Relaxed surfaces of Mg2Te3O8 (C2/c)

Miller indices refer to the conventional cell with roughly a = 12.7 Å, b = 5.2 Å, c = 11.7 Å, beta = 98.6°. A slab's termination, or an adsorbate's site, needn't be the most stable one. Unless it was free, the lattice is the bulk crystal's, which may come from another functional.

A (001) slab with H2O added as an adsorbate (2 H, 4 Mg, 17 O and 6 Te atoms), relaxed in r2SCAN with the first 8 atoms held:
29
Lattice="5.2315 0 0 -2.6158 6.3199 0 0 0 25.1951" pbc="T T F"
O -0.157 4.304 5.963
Te 0.756 2.729 6.2
O -0.764 2.127 7.173
O -2.213 6.021 7.299
Mg -1.59 4.17 7.412
O 1.836 3.201 7.665
Te 4.407 0.438 8.45
O -0.725 4.172 9.193
O 0.317 1.34 9.646
Mg 1.03 3.225 9.622
O 1.959 5.121 9.781
Te -1.622 4.707 10.755
O 2.664 3.04 11.015
O -0.059 3.288 11.685
Te 4.233 1.62 11.955
O 0.652 1.203 12.927
Mg 1.579 3.111 13.05
O 2.29 5 13.053
O 3.328 2.163 13.511
Te -1.81 5.888 14.261
O 0.725 3.211 14.943
Mg 4.184 2.225 15.304
O 4.815 0.337 15.411
O 3.319 4.197 15.547
Te 1.725 3.641 16.463
O 2.582 2.014 16.695
H 0.165 1.234 17.357
H 4.063 2.008 17.613
O -0.185 2.109 17.587

A (001) slab with H2O added as an adsorbate (2 H, 4 Mg, 17 O and 6 Te atoms), relaxed in r2SCAN with the first 8 atoms held:
29
Lattice="5.2315 0 0 -2.6158 6.3199 0 0 0 25.1951" pbc="T T F"
O -0.157 4.304 5.963
Te 0.756 2.729 6.2
O -0.764 2.127 7.173
O -2.213 6.021 7.299
Mg -1.59 4.17 7.412
O 1.836 3.201 7.665
Te 4.407 0.438 8.45
O -0.725 4.172 9.193
O 0.318 1.34 9.645
Mg 1.03 3.226 9.621
O 1.96 5.121 9.781
Te -1.623 4.703 10.756
O 2.664 3.037 11.012
O -0.058 3.285 11.685
Te 4.238 1.616 11.951
O 0.655 1.197 12.924
Mg 1.582 3.105 13.053
O 2.285 4.997 13.054
O 3.332 2.158 13.506
Te -1.807 5.88 14.261
O 0.73 3.202 14.948
Mg 4.185 2.22 15.296
O 4.826 0.335 15.414
O 3.32 4.193 15.542
Te 1.733 3.627 16.468
O 2.604 2.007 16.69
H 0.178 1.208 17.323
H 4.101 1.992 17.629
O -0.149 2.077 17.604

A (001) slab with H2O added as an adsorbate (2 H, 4 Mg, 17 O and 6 Te atoms), relaxed in r2SCAN with the first 8 atoms held:
29
Lattice="5.2315 0 0 -2.6158 6.3199 0 0 0 25.1951" pbc="T T F"
O -0.157 4.304 5.963
Te 0.756 2.729 6.2
O -0.764 2.127 7.173
O -2.213 6.021 7.299
Mg -1.59 4.17 7.412
O 1.836 3.201 7.665
Te 4.407 0.438 8.45
O -0.725 4.172 9.193
O 0.318 1.337 9.646
Mg 1.029 3.224 9.622
O 1.96 5.121 9.781
Te -1.621 4.707 10.754
O 2.664 3.042 11.019
O -0.053 3.284 11.681
Te 4.245 1.619 11.975
O 0.654 1.208 12.957
Mg 1.597 3.118 13.017
O 2.273 5.016 13.031
O 3.336 2.186 13.521
Te -1.875 5.87 14.302
O 0.715 3.275 14.87
Mg 4.196 2.29 15.313
O 4.706 0.344 15.394
O 3.202 4.174 15.561
Te 1.484 3.814 16.466
O 2.43 2.142 16.922
O -0.178 2.609 17.252
H 3.255 2.366 17.416
H 0.226 1.77 17.504

A (001) slab (4 Mg, 16 O and 6 Te atoms), relaxed in r2SCAN with the first 8 atoms held:
26
Lattice="5.2315 0 0 -2.6158 6.3199 0 0 0 25.1951" pbc="T T F"
O -0.157 4.304 5.963
Te 0.756 2.729 6.2
O -0.764 2.127 7.173
O -2.213 6.021 7.299
Mg -1.59 4.17 7.412
O 1.836 3.201 7.665
Te 4.407 0.438 8.45
O -0.725 4.172 9.193
O 0.318 1.341 9.645
Mg 1.031 3.228 9.623
O 1.959 5.122 9.781
Te -1.623 4.704 10.757
O 2.667 3.034 11.008
O -0.058 3.289 11.69
Te 4.235 1.618 11.939
O 0.653 1.2 12.912
Mg 1.582 3.095 13.071
O 2.299 4.98 13.053
O 3.334 2.146 13.503
Te -1.793 5.884 14.249
O 0.772 3.128 15.027
Mg 4.202 2.154 15.283
O 4.827 0.301 15.398
O 3.377 4.194 15.521
Te 1.854 3.593 16.492
O 2.764 2.016 16.726
